Relaxed structures from a DFT study of the midpoint of the slip by 1/6[11-2] on (111) in a random fcc Ir0.667Ru0.333 alloy

They can include metastable forms and reference structures, such as a clean host or a free molecule. Learned potentials proposed many of the starting structures, and made any amorphous part.

The alloy (Ir48Ru24), relaxed in r2SCAN with the slip held at 50% of its length:
72
Lattice="8.1119 -4.6834 0 0 9.3668 0 0.676 0.3903 13.3046" pbc="T T T"
Ru 5.42 -1.573 1.113
Ru 8.107 -1.555 1.113
Ir 1.347 0.786 1.107
Ir 4.059 0.79 1.132
Ir 6.759 0.781 1.101
Ir 2.717 3.143 1.132
Ru 5.402 3.129 1.103
Ir 8.092 3.12 1.087
Ir 1.372 5.453 1.115
Ru 4.046 5.453 1.105
Ir 6.752 5.466 1.115
Ir 2.715 7.784 1.116
Ir 8.125 -3.115 3.33
Ir 4.051 -0.781 3.329
Ir 6.775 -0.798 3.317
Ir 8.125 1.55 3.332
Ir 5.385 1.581 3.324
Ru 1.374 3.899 3.325
Ru 4.031 3.905 3.322
Ir 6.743 3.905 3.328
Ru 2.712 6.225 3.314
Ir 5.392 6.242 3.329
Ir 1.363 8.596 3.339
Ru 2.712 1.578 3.356
Ru 6.771 -2.359 5.54
Ru 2.698 0.028 5.538
Ir 5.391 0.007 5.547
Ir 8.114 -0.014 5.527
Ir 1.359 2.321 5.528
Ru 4.03 2.328 5.532
Ir 6.756 2.35 5.531
Ir 2.711 4.666 5.519
Ir 5.42 4.68 5.536
Ru 8.116 4.694 5.549
Ir 1.362 7.042 5.527
Ir 4.058 7.029 5.525
Ir 8.111 -1.584 7.734
Ru 1.357 0.785 7.735
Ru 4.021 0.795 7.735
Ir 6.741 0.783 7.742
Ir 2.706 7.819 7.742
Ir 5.412 -1.576 7.753
Ru 2.722 3.102 7.76
Ir 5.396 3.133 7.755
Ir 8.105 3.159 7.75
Ir 1.368 5.459 7.754
Ir 4.066 5.455 7.775
Ru 6.768 5.469 7.766
Ir 8.108 -3.132 9.923
Ir 4.046 -0.784 9.93
Ir 6.758 -0.785 9.926
Ir 2.707 1.566 9.907
Ir 5.415 1.582 9.925
Ir 8.124 1.568 9.939
Ir 1.378 3.912 9.929
Ru 4.061 3.907 9.919
Ru 6.75 3.913 9.928
Ru 2.711 6.234 9.936
Ru 5.393 6.221 9.925
Ir 1.34 8.584 9.934
Ir 4.716 -1.967 12.245
Ir 7.424 -1.961 12.248
Ru 0.675 0.375 12.236
Ir 3.366 0.384 12.241
Ir 6.085 0.386 12.24
Ir 2.024 2.737 12.247
Ir 4.739 2.745 12.23
Ru 7.445 2.749 12.243
Ir 0.689 5.078 12.248
Ru 3.386 5.084 12.226
Ir 6.087 5.067 12.237
Ru 2.026 7.42 12.235

The alloy (Ir48Ru24), relaxed in r2SCAN with the slip held at 50% of its length:
72
Lattice="8.1119 -4.6834 0 0 9.3668 0 -0.676 0.3903 13.3051" pbc="T T T"
Ru 6.077 -3.493 1.274
Ir 2.041 -1.172 1.291
Ru 4.734 -1.176 1.295
Ru 7.415 -1.167 1.272
Ir 0.668 1.181 1.273
Ir 3.388 1.155 1.272
Ru 6.081 1.164 1.279
Ir 2.027 3.503 1.274
Ir 4.733 3.514 1.258
Ir 7.428 3.51 1.27
Ir 0.675 5.851 1.284
Ir 3.405 5.864 1.287
Ru 4.734 -2.713 3.439
Ru 3.38 -0.41 3.441
Ir 6.066 -0.405 3.431
Ir 0.677 4.283 3.449
Ir 7.418 -2.728 3.452
Ir 0.698 -0.38 3.471
Ru 2.034 1.933 3.46
Ir 4.728 1.939 3.453
Ir 7.43 1.953 3.464
Ir 3.374 4.303 3.459
Ir 6.078 4.315 3.465
Ru 2.046 6.643 3.459
Ru 7.434 -4.285 5.687
Ru 6.079 -1.968 5.684
Ir 3.39 -1.93 5.657
Ru 2.013 0.404 5.672
Ir 4.734 0.382 5.677
Ir 7.426 0.393 5.678
Ir 0.667 2.703 5.671
Ir 3.378 2.718 5.664
Ru 6.091 2.729 5.678
Ir 2.035 5.082 5.661
Ir 4.761 5.077 5.674
Ir 0.678 7.441 5.662
Ru 6.095 -3.495 7.866
Ir 2.033 -1.153 7.877
Ru 4.757 -1.168 7.857
Ir 7.42 -1.188 7.89
Ru 0.662 1.167 7.861
Ir 3.38 1.16 7.874
Ru 6.083 1.165 7.861
Ir 2.018 3.498 7.897
Ir 4.742 3.509 7.885
Ir 7.423 3.53 7.855
Ir 0.665 5.849 7.885
Ir 3.397 5.861 7.881
Ir 4.748 -2.738 10.091
Ru 7.443 -2.724 10.097
Ir 0.686 -0.356 10.089
Ir 3.368 -0.381 10.095
Ir 6.094 -0.413 10.081
Ir 7.431 1.938 10.077
Ru 2.019 1.968 10.116
Ir 4.714 1.965 10.093
Ru 0.696 4.265 10.098
Ru 3.362 4.281 10.115
Ir 6.075 4.314 10.085
Ir 2.032 6.611 10.087
Ir 0.674 2.73 12.25
Ir 2.036 5.062 12.249
Ir 7.428 -4.281 12.253
Ir 3.397 -1.953 12.282
Ru 6.087 -1.965 12.29
Ru 2.039 0.402 12.264
Ir 4.724 0.388 12.28
Ir 7.423 0.38 12.283
Ru 3.382 2.731 12.254
Ir 6.061 2.739 12.276
Ru 4.736 5.068 12.267
Ir 0.675 7.424 12.282

The alloy (Ir48Ru24), relaxed in r2SCAN with the slip held at 50% of its length:
72
Lattice="8.1119 -4.6834 0 0 9.3668 0 0 -0.7806 13.305" pbc="T T T"
Ru 5.427 -1.563 1.148
Ru 8.089 -1.559 1.147
Ir 5.405 3.122 1.149
Ru 6.759 -3.883 1.154
Ir 2.711 -1.562 1.17
Ir 1.349 0.788 1.154
Ir 4.058 0.768 1.151
Ru 6.755 0.765 1.158
Ir 2.709 3.116 1.154
Ir 8.106 3.126 1.161
Ir 1.34 5.452 1.166
Ir 4.077 5.482 1.172
Ir 6.749 -1.575 3.449
Ir 8.105 -3.895 3.474
Ru 4.05 -1.568 3.471
Ru 2.706 0.763 3.477
Ir 5.403 0.771 3.464
Ir 8.11 0.783 3.471
Ir 1.357 3.117 3.458
Ir 4.052 3.138 3.466
Ir 6.759 3.136 3.477
Ru 2.71 5.467 3.471
Ru 5.409 5.468 3.477
Ir 1.364 7.811 3.486
Ru 6.753 -3.138 5.649
Ru 2.701 -0.769 5.623
Ir 4.052 1.546 5.642
Ir 2.706 3.915 5.642
Ir 5.438 3.911 5.649
Ir 1.356 6.272 5.645
Ir 4.066 6.266 5.627
Ir 5.41 -0.796 5.653
Ir 8.094 -0.777 5.659
Ir 1.348 1.524 5.655
Ru 6.766 1.562 5.651
Ru 8.109 3.912 5.662
Ir 8.099 2.357 7.843
Ir 8.097 -2.358 7.876
Ru 5.429 -2.339 7.851
Ru 1.332 0.006 7.861
Ir 4.056 -0.007 7.86
Ru 6.759 -0.008 7.857
Ir 2.698 2.327 7.884
Ir 5.42 2.34 7.872
Ir 1.34 4.677 7.866
Ir 4.077 4.685 7.865
Ru 6.772 4.698 7.858
Ir 2.707 7.04 7.864
Ir 4.049 -1.554 10.069
Ir 6.769 -1.575 10.059
Ru 0.012 0.779 10.06
Ru 2.699 0.793 10.073
Ir 5.394 0.796 10.07
Ir 8.111 0.769 10.061
Ru 1.367 3.097 10.07
Ru 4.04 3.108 10.079
Ir 6.75 3.146 10.07
Ir 2.702 5.444 10.067
Ir 5.418 5.459 10.066
Ir 1.36 7.835 10.071
Ru 6.756 -3.142 12.321
Ru 2.708 -0.759 12.278
Ir 5.406 -0.788 12.294
Ir 8.1 -0.807 12.293
Ir 1.351 1.557 12.264
Ru 4.044 1.568 12.274
Ir 6.742 1.558 12.296
Ir 2.722 3.886 12.258
Ru 5.416 3.906 12.298
Ir 8.095 3.928 12.272
Ir 4.075 6.248 12.294
Ir 1.359 6.254 12.281

The alloy (Ir48Ru24), relaxed in r2SCAN with the slip held at 50% of its length:
72
Lattice="8.1119 -4.6834 0 0 9.3668 0 0.676 0.3903 13.3049" pbc="T T T"
Ru 5.432 -1.569 1.187
Ru 8.074 -1.564 1.173
Ir 1.348 0.789 1.175
Ir 4.058 0.767 1.176
Ru 6.755 0.762 1.179
Ir 2.7 3.112 1.165
Ir 5.407 3.123 1.151
Ir 8.098 3.123 1.168
Ir 1.345 5.456 1.181
Ir 4.084 5.48 1.178
Ru 6.758 5.501 1.165
Ir 2.727 7.806 1.181
Ru 4.056 -0.792 3.344
Ir 6.745 -0.789 3.336
Ir 4.058 3.909 3.341
Ru 5.403 6.245 3.334
Ir 8.099 -3.119 3.352
Ir 5.401 1.545 3.353
Ru 2.691 1.553 3.357
Ir 8.119 1.568 3.356
Ir 1.357 3.895 3.356
Ir 6.757 3.92 3.358
Ru 2.72 6.259 3.35
Ir 1.367 8.59 3.357
Ir 4.736 -1.94 5.641
Ir 3.38 5.073 5.644
Ir 2.026 7.431 5.649
Ru 7.446 -1.959 5.681
Ru 0.682 0.408 5.681
Ru 3.376 0.398 5.655
Ir 6.084 0.38 5.673
Ir 2.022 2.709 5.67
Ir 4.726 2.728 5.656
Ru 7.442 2.728 5.672
Ir 0.661 5.078 5.668
Ir 6.108 5.078 5.663
Ru 7.453 -3.495 7.821
Ir 3.385 -1.151 7.838
Ru 6.107 -1.174 7.816
Ru 2.007 1.163 7.826
Ir 4.725 1.162 7.838
Ru 7.433 1.169 7.824
Ir 6.097 3.513 7.846
Ir 4.755 5.863 7.846
Ir 0.66 8.21 7.813
Ir 0.657 3.494 7.857
Ir 3.374 3.501 7.871
Ir 2.019 5.847 7.853
Ir 7.443 -0.408 10.048
Ru 0.688 1.956 10.049
Ir 0.673 6.62 10.048
Ir 6.094 -2.738 10.056
Ir 2.036 -0.359 10.054
Ir 4.724 -0.382 10.055
Ru 3.375 1.968 10.072
Ir 6.071 1.964 10.056
Ru 2.046 4.268 10.059
Ru 4.717 4.281 10.072
Ir 7.427 4.313 10.055
Ir 3.379 6.613 10.054
Ir 0.665 0.407 12.249
Ir 2.028 2.725 12.249
Ru 4.722 2.74 12.245
Ir 3.392 5.056 12.237
Ru 7.436 -1.97 12.279
Ir 4.748 -1.949 12.272
Ru 3.386 0.413 12.253
Ir 6.079 0.389 12.267
Ir 7.42 2.733 12.271
Ir 0.664 5.049 12.272
Ru 6.089 5.074 12.262
Ir 2.032 7.425 12.267

The alloy (Ir48Ru24), relaxed in r2SCAN with the slip held at 50% of its length:
72
Lattice="8.1119 -4.6834 0 0 9.3668 0 -0.676 0.3903 13.305" pbc="T T T"
Ru 6.759 -3.873 1.135
Ru 5.439 -1.572 1.14
Ir 1.349 0.786 1.147
Ir 4.058 0.767 1.148
Ru -0.033 3.122 1.142
Ir 2.699 3.116 1.147
Ir 5.406 3.127 1.134
Ir 2.724 -1.562 1.159
Ru 6.752 0.762 1.15
Ir 1.341 5.456 1.156
Ir 4.081 5.48 1.159
Ir -0.015 7.807 1.151
Ir 6.742 -0.802 3.344
Ru 5.408 -3.102 3.369
Ir 1.374 -0.766 3.381
Ru 4.043 -0.793 3.377
Ru 2.707 1.542 3.376
Ir 5.407 1.549 3.361
Ir -0.015 1.562 3.374
Ir 1.36 3.896 3.353
Ir 4.054 3.911 3.352
Ir 6.758 3.918 3.372
Ir -0.006 6.246 3.364
Ru 2.719 6.255 3.371
Ir 4.068 -2.335 5.531
Ru 2.708 0.008 5.527
Ir 5.404 -0.009 5.543
Ir 1.347 2.329 5.545
Ir 4.055 2.324 5.541
Ru 6.763 2.346 5.545
Ir 2.709 4.695 5.541
Ir 5.425 4.691 5.544
Ir 1.347 7.046 5.536
Ru -0.003 9.365 5.546
Ru 6.765 -2.352 5.554
Ir -0.014 4.686 5.551
Ru 4.744 -1.164 7.844
Ru 0.657 1.178 7.846
Ru 6.078 1.165 7.843
Ir 7.434 3.522 7.832
Ru 6.085 -3.503 7.86
Ir 2.029 -1.162 7.85
Ir 7.43 -1.18 7.873
Ir 3.383 1.163 7.858
Ir 2.023 3.499 7.869
Ir 4.744 3.511 7.862
Ir 0.669 5.852 7.858
Ir 3.396 5.854 7.857
Ir 4.75 -2.735 10.026
Ru 7.45 -2.733 10.007
Ir 0.684 -0.352 10.034
Ir 3.374 -0.386 10.029
Ir 6.092 -0.405 10.026
Ir 7.432 1.937 10.028
Ru 2.016 1.962 10.033
Ir 4.721 1.966 10.035
Ru 0.694 4.266 10.032
Ru 3.362 4.276 10.045
Ir 6.071 4.32 10.038
Ir 2.025 6.614 10.039
Ir 7.426 -4.274 12.24
Ru 2.032 0.412 12.247
Ir 0.677 2.726 12.234
Ru 3.371 2.738 12.236
Ir 2.044 5.057 12.226
Ru 4.74 5.074 12.246
Ir 0.684 7.424 12.25
Ru 6.076 -1.967 12.281
Ir 3.395 -1.949 12.261
Ir 4.725 0.386 12.253
Ir 7.425 0.366 12.256
Ir 6.067 2.731 12.257

The alloy (Ir48Ru24), relaxed in r2SCAN with the slip held at 50% of its length:
72
Lattice="8.1119 -4.6834 0 0 9.3668 0 0 -0.7806 13.305" pbc="T T T"
Ru 6.76 -3.872 1.135
Ir 2.722 -1.563 1.148
Ru 5.431 -1.569 1.142
Ru 8.079 -1.559 1.132
Ir 1.346 0.785 1.136
Ir 4.06 0.765 1.135
Ru 6.752 0.761 1.139
Ir 2.702 3.115 1.128
Ir 5.411 3.126 1.122
Ir 8.098 3.122 1.134
Ir 1.339 5.459 1.141
Ir 4.083 5.48 1.142
Ru 5.403 -3.108 3.339
Ir 8.101 -3.119 3.343
Ru 4.051 -0.797 3.336
Ir 6.744 -0.793 3.32
Ru 2.709 1.547 3.346
Ir 5.399 1.551 3.343
Ir 8.108 1.561 3.347
Ir 1.358 3.896 3.331
Ir 4.051 3.91 3.336
Ir 6.758 3.921 3.347
Ru 2.72 6.253 3.345
Ir 1.373 -0.772 3.351
Ir 4.069 -2.315 5.54
Ir 4.054 2.329 5.543
Ir 2.708 4.694 5.539
Ir 1.353 7.055 5.55
Ru 8.109 -4.672 5.588
Ru 6.751 -2.365 5.577
Ru 2.692 0.005 5.556
Ir 5.413 -0.009 5.565
Ir 8.096 0.005 5.56
Ir 1.345 2.308 5.556
Ru 6.769 2.335 5.576
Ir 5.441 4.691 5.555
Ru 6.766 -3.884 7.722
Ir 2.708 -1.55 7.737
Ru 5.423 -1.555 7.722
Ir 8.099 -1.581 7.736
Ru 1.342 0.79 7.732
Ir 4.053 0.779 7.735
Ru 6.763 0.775 7.724
Ir 5.418 3.119 7.741
Ir 8.098 3.139 7.723
Ir 1.346 5.451 7.737
Ir 4.067 5.463 7.738
Ir 2.702 3.107 7.753
Ru 8.109 -3.906 10.044
Ir 4.043 -1.555 10.047
Ir 6.772 -1.571 10.034
Ir 5.394 0.783 10.046
Ru 1.355 3.095 10.045
Ir 6.75 3.135 10.048
Ir 0 5.465 10.039
Ir 2.701 5.453 10.044
Ir 5.418 5.467 10.048
Ru 2.715 0.784 10.06
Ru 4.053 3.11 10.066
Ir 1.363 7.836 10.05
Ru 6.76 -3.145 12.237
Ir 5.406 -0.787 12.239
Ir 8.103 -0.81 12.236
Ru 2.713 -0.748 12.215
Ir 1.354 1.556 12.198
Ru 4.043 1.577 12.199
Ir 6.741 1.561 12.241
Ir 2.717 3.879 12.2
Ru 5.408 3.904 12.217
Ir 8.098 3.926 12.218
Ir 4.073 6.243 12.245
Ir 1.359 6.253 12.234

The alloy (Ir48Ru24), relaxed in r2SCAN with the slip held at 50% of its length:
72
Lattice="8.1119 -4.6834 0 0 9.3668 0 0.676 0.3903 13.3053" pbc="T T T"
Ru 5.438 -1.569 1.112
Ru 8.072 -1.569 1.097
Ir 1.348 0.786 1.115
Ir 4.058 0.768 1.107
Ru 6.749 0.76 1.116
Ir 2.705 3.113 1.111
Ir 5.407 3.129 1.095
Ir 8.098 3.123 1.12
Ir 1.342 5.457 1.128
Ir 4.086 5.48 1.12
Ru 6.752 5.495 1.085
Ir 2.729 7.811 1.128
Ir 8.102 -3.117 3.336
Ru 4.046 -0.796 3.329
Ir 6.745 -0.798 3.31
Ru 2.704 1.546 3.338
Ir 5.402 1.548 3.328
Ir 8.109 1.561 3.329
Ir 1.36 3.898 3.324
Ir 4.052 3.909 3.324
Ir 6.76 3.919 3.338
Ru 2.718 6.253 3.331
Ru 5.405 6.26 3.323
Ir 1.371 8.597 3.335
Ru 6.755 -2.361 5.543
Ru 2.698 0.01 5.523
Ir 5.411 -0.01 5.541
Ir 8.099 0.005 5.544
Ir 1.342 2.312 5.533
Ir 4.056 2.329 5.529
Ru 6.767 2.343 5.538
Ir 2.71 4.694 5.526
Ir 5.432 4.688 5.533
Ru 8.104 4.691 5.543
Ir 4.072 7.042 5.518
Ir 1.353 7.052 5.529
Ru 5.432 -1.557 7.735
Ir 4.047 0.77 7.742
Ru 6.759 0.777 7.737
Ir 8.097 3.138 7.728
Ir 2.706 7.818 7.736
Ir 8.098 -1.58 7.77
Ru 1.338 0.788 7.761
Ir 2.697 3.109 7.781
Ir 5.416 3.121 7.756
Ir 1.339 5.455 7.754
Ir 4.074 5.463 7.75
Ru 6.781 5.483 7.752
Ru 8.12 -3.131 9.918
Ir 4.058 -0.779 9.929
Ir 6.765 -0.783 9.923
Ru 2.693 1.571 9.923
Ir 5.391 1.559 9.933
Ir 8.117 1.558 9.927
Ru 1.348 3.878 9.927
Ru 4.051 3.898 9.938
Ir 6.751 3.914 9.931
Ir 2.713 6.232 9.927
Ir 5.419 6.247 9.927
Ir 1.355 8.616 9.921
Ir 4.74 -1.952 12.247
Ir 0.672 0.403 12.232
Ru 3.387 0.408 12.235
Ir 6.079 0.383 12.243
Ir 2.026 2.726 12.231
Ru 4.73 2.744 12.232
Ir 3.378 5.058 12.22
Ru 6.094 5.078 12.242
Ir 2.03 7.417 12.237
Ru 7.439 -1.961 12.258
Ir 7.423 2.73 12.251
Ir 0.664 5.057 12.25
